Relaxed structures from a DFT study of N on B's site next to interstitial H in BN (P63/mmc); at the measured lattice

They can include metastable forms, forms that only their symmetry keeps from distorting, and reference structures, such as a clean host or a free molecule. Many lattices were held, and may come from another functional. Learned potentials proposed many of the starting structures, and made any amorphous part.

A supercell with the defect (47 B, 1 H and 49 N atoms, charge +1), relaxed in r2SCAN:
97
Lattice="7.512 0 6.661 -7.512 0 6.661 0 -8.6741 -6.661" pbc="T T T"
B -0.011 -7.231 -4.99
N -1.243 -7.951 -4.944
B -3.767 -7.948 -1.658
B -1.259 -7.949 -1.655
B 1.249 -7.948 -1.657
B 3.751 -7.945 -1.663
N -2.511 -7.223 -1.657
N -0.006 -7.223 -1.657
N 2.498 -7.222 -1.661
B -2.523 -5.784 -1.655
B 0.005 -5.784 -1.654
B 2.502 -5.778 -1.655
N -1.258 -5.054 -1.725
N 1.247 -5.054 -1.652
N -0.006 -2.884 -1.651
B 1.248 -3.606 -1.65
N -3.753 -7.951 1.643
N -1.244 -7.956 1.641
N 1.265 -7.952 1.639
N -6.266 -7.931 1.64
N 3.779 -7.931 1.639
B -5.004 -7.224 1.638
B -2.497 -7.229 1.645
B 0.011 -7.229 1.644
B 2.518 -7.225 1.637
N -5.02 -5.777 1.639
N 0.014 -5.783 1.649
N 2.532 -5.778 1.637
N 5.04 -5.763 1.649
B 5.037 -7.232 1.669
N -2.501 -5.783 1.651
B -3.752 -5.056 1.656
B -1.243 -5.06 1.662
B 1.266 -5.056 1.654
B 3.766 -5.034 1.668
N -3.747 -3.612 1.675
N -1.244 -3.614 1.669
N 1.26 -3.612 1.674
N 3.758 -3.606 1.712
B -2.493 -2.89 1.676
B 0.007 -2.891 1.676
B 2.499 -2.879 1.688
N -2.494 -1.442 1.682
N 0.007 -1.442 1.682
N 2.506 -1.436 1.668
B -1.243 -0.73 1.697
B 1.252 -0.713 1.662
N 6.268 -5.054 2.029
H 6.265 -5.053 3.079
B -1.259 -7.944 4.996
B 1.243 -7.945 4.997
N -2.51 -7.222 4.998
N -0.007 -7.222 4.998
N 2.497 -7.222 4.999
B -2.509 -5.776 4.996
B -0.009 -5.776 4.995
B 2.492 -5.778 5.004
N -3.762 -5.053 5.004
N -1.258 -5.053 4.993
N 1.245 -5.053 5.003
N 3.749 -5.054 5.007
B -3.763 -3.608 5.002
B -1.259 -3.609 4.998
B 1.244 -3.608 5.001
B 3.746 -3.607 5.009
B 6.253 -3.595 5.01
N -5.015 -2.885 5.007
N -2.511 -2.885 5.003
N -0.006 -2.885 5.003
N 2.498 -2.885 5.005
N 5.002 -2.885 5.009
B -5.016 -1.439 5.002
B -2.512 -1.44 5.001
B -0.007 -1.44 5.001
B 2.498 -1.439 5.002
B 5.001 -1.435 5.007
N -3.763 -0.717 5
N -1.258 -0.717 5.002
N 1.246 -0.717 5.001
N 3.75 -0.716 5.001
N 6.254 -0.716 5.003
N -0.016 -5.762 8.312
B 1.261 -5.033 8.331
N -1.243 -3.637 8.309
B -2.514 -2.899 8.326
B 0.028 -2.899 8.327
B 2.527 -2.878 8.349
N -2.491 -1.46 8.292
N 0.003 -1.461 8.295
N 2.519 -1.436 8.327
B -3.75 -0.724 8.307
B -1.243 -0.726 8.294
B 1.264 -0.724 8.306
B 3.774 -0.713 8.323
N 1.267 -3.605 8.374
B -0.007 -1.435 11.667
N 1.245 -0.716 11.661

A supercell with the defect (47 B, 1 H and 49 N atoms, charge +1), relaxed in HSE06:
97
Lattice="7.512 0 6.661 -7.512 0 6.661 0 -8.6741 -6.661" pbc="T T T"
B -0.012 -7.229 -4.99
N -1.242 -7.951 -4.949
B -3.768 -7.947 -1.657
B -1.26 -7.948 -1.655
B 1.248 -7.947 -1.656
B 3.75 -7.944 -1.662
N -2.512 -7.222 -1.658
N -0.006 -7.222 -1.658
N 2.498 -7.221 -1.66
B -2.524 -5.783 -1.658
B 0.004 -5.783 -1.657
B 2.501 -5.777 -1.655
N -1.259 -5.053 -1.731
N 1.246 -5.053 -1.655
B 1.247 -3.606 -1.652
N -0.007 -2.884 -1.654
N -3.752 -7.952 1.645
N -1.243 -7.957 1.644
N 1.266 -7.953 1.642
N -6.267 -7.93 1.642
N 3.781 -7.931 1.641
B -5.004 -7.225 1.641
B -2.496 -7.23 1.647
B 0.012 -7.23 1.646
B 2.519 -7.226 1.639
N -5.02 -5.778 1.641
N 0.015 -5.784 1.65
N 2.535 -5.778 1.639
B 5.039 -7.23 1.67
N -2.501 -5.784 1.652
N 5.048 -5.76 1.655
B -3.752 -5.057 1.656
B -1.242 -5.061 1.662
B 1.268 -5.057 1.654
B 3.769 -5.035 1.668
N -3.746 -3.612 1.673
N -1.243 -3.615 1.667
N 1.261 -3.613 1.671
N 3.759 -3.607 1.707
B -2.492 -2.891 1.674
B 0.008 -2.891 1.674
B 2.5 -2.88 1.684
N -2.493 -1.443 1.679
N 0.008 -1.443 1.679
N 2.506 -1.437 1.666
B -1.242 -0.731 1.693
B 1.253 -0.713 1.662
N 6.269 -5.054 2.025
H 6.266 -5.053 3.07
B -1.26 -7.943 4.997
B 1.242 -7.944 4.999
N -2.511 -7.221 5
N -0.008 -7.221 5
N 2.496 -7.221 5
B -2.51 -5.775 4.997
B -0.01 -5.775 4.997
B 2.492 -5.777 5.004
N -3.762 -5.053 5.005
N -1.259 -5.052 4.994
N 1.244 -5.053 5.004
N 3.748 -5.053 5.004
B -3.763 -3.607 5.002
B -1.26 -3.608 4.999
B 1.243 -3.607 5.002
B 3.745 -3.606 5.007
B 6.252 -3.594 5.005
N -5.016 -2.884 5.006
N -2.511 -2.884 5.005
N -0.007 -2.884 5.005
N 2.497 -2.884 5.005
N 5.001 -2.884 5.006
B -5.017 -1.438 5.003
B -2.513 -1.439 5.003
B -0.007 -1.439 5.003
B 2.497 -1.438 5.003
B 5 -1.434 5.006
N -3.764 -0.716 5.002
N -1.259 -0.716 5.004
N 1.246 -0.716 5.002
N 3.749 -0.715 5.002
N 6.253 -0.715 5.003
N -0.022 -5.759 8.318
B 1.259 -5.034 8.331
N -1.243 -3.646 8.315
B -2.512 -2.902 8.326
B 0.027 -2.902 8.328
B 2.528 -2.879 8.347
N -2.49 -1.462 8.296
N 0.004 -1.463 8.298
N 2.52 -1.437 8.327
B -3.749 -0.725 8.309
B -1.242 -0.727 8.297
B 1.264 -0.726 8.308
B 3.775 -0.713 8.322
N 1.268 -3.607 8.369
B -0.008 -1.434 11.666
N 1.244 -0.715 11.662

A supercell with the defect (47 B, 1 H and 49 N atoms, charge +1), relaxed in PBEsol:
97
Lattice="7.512 0 6.661 -7.512 0 6.661 0 -8.6741 -6.661" pbc="T T T"
B -0.009 -7.226 -4.984
N -1.24 -7.951 -4.935
N -1.261 -5.054 -1.761
B -3.771 -7.948 -1.658
B -1.263 -7.949 -1.66
B 1.246 -7.948 -1.655
B 3.747 -7.944 -1.658
N -2.514 -7.223 -1.663
N -0.009 -7.223 -1.662
N 2.495 -7.222 -1.657
B -2.527 -5.784 -1.672
B 0.003 -5.784 -1.669
B 2.498 -5.778 -1.654
N 1.243 -5.053 -1.658
B 1.244 -3.606 -1.655
N -0.01 -2.884 -1.658
N -3.749 -7.952 1.636
N -1.241 -7.956 1.633
N 1.268 -7.953 1.632
N -6.264 -7.929 1.639
N 3.783 -7.93 1.639
B -5 -7.225 1.634
B -2.493 -7.23 1.637
B 0.014 -7.23 1.636
B 2.521 -7.226 1.632
N -5.018 -5.778 1.637
N -2.498 -5.783 1.645
N 0.017 -5.783 1.642
N 2.537 -5.778 1.634
B 1.271 -5.057 1.65
B 5.042 -7.227 1.676
N 5.051 -5.759 1.662
B -3.75 -5.057 1.653
B -1.24 -5.061 1.657
B 3.774 -5.036 1.672
N -3.744 -3.612 1.675
N -1.24 -3.614 1.667
N 1.264 -3.612 1.672
N 3.761 -3.607 1.717
B -2.49 -2.89 1.676
B 0.011 -2.891 1.675
B 2.504 -2.879 1.689
N -2.491 -1.442 1.684
N 0.011 -1.442 1.684
N 2.509 -1.436 1.666
B -1.239 -0.729 1.701
B 1.256 -0.711 1.662
N 6.272 -5.054 2.043
H 6.266 -5.053 3.118
B -1.263 -7.943 5
B 1.24 -7.944 5.001
N -2.513 -7.221 5.003
N -0.01 -7.221 5.002
N 2.494 -7.222 5.001
B -2.513 -5.776 5
B -0.012 -5.776 4.999
B 2.489 -5.778 5.004
N -3.765 -5.053 5.008
N -1.262 -5.053 4.996
N 1.242 -5.053 5.005
N 3.746 -5.054 4.999
B -3.766 -3.608 5.005
B -1.263 -3.608 5.001
B 1.241 -3.608 5.003
B 3.743 -3.606 5.003
B 6.25 -3.593 4.993
N -5.018 -2.885 5.007
N -2.514 -2.885 5.007
N -0.009 -2.885 5.007
N 2.495 -2.885 5.005
N 4.998 -2.884 5.001
B -5.019 -1.439 5.004
B -2.515 -1.44 5.004
B -0.01 -1.44 5.005
B 2.494 -1.439 5.006
B 4.997 -1.435 5.007
N -3.767 -0.717 5.003
N -1.262 -0.716 5.004
N 1.243 -0.717 5.006
N 3.747 -0.716 5.005
N 6.25 -0.715 5.004
N -0.02 -5.758 8.325
B 1.259 -5.035 8.336
N -1.24 -3.646 8.322
B -2.507 -2.903 8.33
B 0.027 -2.903 8.333
N -2.487 -1.462 8.289
N 0.006 -1.463 8.293
N 2.522 -1.436 8.327
B -3.745 -0.726 8.302
B -1.24 -0.727 8.288
B 1.266 -0.726 8.302
B 3.777 -0.712 8.323
N 1.27 -3.606 8.381
B 2.529 -2.879 8.352
B -0.01 -1.434 11.667
N 1.242 -0.716 11.664

A supercell with the defect (47 B, 1 H and 49 N atoms, charge +1), relaxed in RPBE:
97
Lattice="7.512 0 6.661 -7.512 0 6.661 0 -8.6741 -6.661" pbc="T T T"
B -0.009 -7.23 -4.993
N -1.241 -7.952 -4.942
B -3.769 -7.947 -1.66
B -1.261 -7.948 -1.655
B 1.247 -7.947 -1.658
B 3.749 -7.944 -1.666
N -2.513 -7.222 -1.656
N -0.007 -7.222 -1.656
N 2.497 -7.221 -1.664
B -2.525 -5.783 -1.655
B 0.003 -5.783 -1.653
B 2.5 -5.777 -1.655
N -1.26 -5.053 -1.729
N 1.245 -5.053 -1.649
B 1.246 -3.606 -1.647
N -0.008 -2.883 -1.646
N -3.75 -7.952 1.64
N -1.242 -7.956 1.641
N 1.266 -7.953 1.637
N -6.264 -7.931 1.634
N 3.78 -7.932 1.633
B -5.001 -7.225 1.633
B -2.495 -7.23 1.644
B 0.013 -7.23 1.643
B 2.519 -7.226 1.632
N -5.018 -5.778 1.634
N 2.534 -5.779 1.633
N 5.043 -5.764 1.643
B 5.039 -7.231 1.666
N -2.499 -5.784 1.652
N 0.015 -5.783 1.65
B -3.751 -5.057 1.656
B -1.241 -5.061 1.664
B 1.268 -5.057 1.654
B 3.769 -5.036 1.667
N -3.745 -3.613 1.678
N -1.242 -3.615 1.672
N 1.262 -3.613 1.677
N 3.76 -3.607 1.717
B -2.491 -2.891 1.68
B 0.009 -2.891 1.679
B 2.502 -2.88 1.692
N -2.493 -1.443 1.685
N 0.009 -1.443 1.685
N 2.508 -1.437 1.668
B -1.241 -0.73 1.699
B 1.254 -0.713 1.661
N 6.27 -5.055 2.031
H 6.266 -5.054 3.088
B -1.261 -7.943 4.994
B 1.241 -7.944 4.994
N -2.512 -7.221 4.996
N -0.008 -7.221 4.995
N 2.495 -7.221 4.995
B -2.511 -5.775 4.995
B -0.011 -5.775 4.994
B 2.491 -5.777 5.004
N -3.763 -5.053 5.005
N -1.26 -5.052 4.993
N 1.243 -5.053 5.003
N 3.747 -5.053 5.009
B -3.764 -3.607 5.004
B -1.261 -3.608 4.999
B 1.242 -3.607 5.003
B 3.744 -3.606 5.012
B 6.251 -3.594 5.012
N -5.017 -2.884 5.009
N -2.512 -2.884 5.005
N -0.008 -2.884 5.005
N 2.496 -2.884 5.008
N 5 -2.884 5.013
B -5.018 -1.438 5.002
B -2.514 -1.439 5.002
B -0.008 -1.439 5.002
B 2.496 -1.438 5.003
B 4.999 -1.434 5.008
N -3.765 -0.716 4.999
N -1.26 -0.716 5.002
N 1.245 -0.716 5
N 3.748 -0.715 5
N 6.252 -0.715 5.002
N -0.015 -5.762 8.306
B 1.261 -5.035 8.329
N -1.241 -3.639 8.304
B -2.511 -2.9 8.325
B 0.028 -2.901 8.327
N -2.489 -1.461 8.288
N 0.005 -1.462 8.292
N 2.521 -1.437 8.328
B -3.748 -0.725 8.305
B -1.241 -0.726 8.29
B 1.265 -0.726 8.305
B 3.776 -0.713 8.322
N 1.269 -3.606 8.38
B 2.528 -2.88 8.353
B -0.009 -1.434 11.668
N 1.243 -0.715 11.659
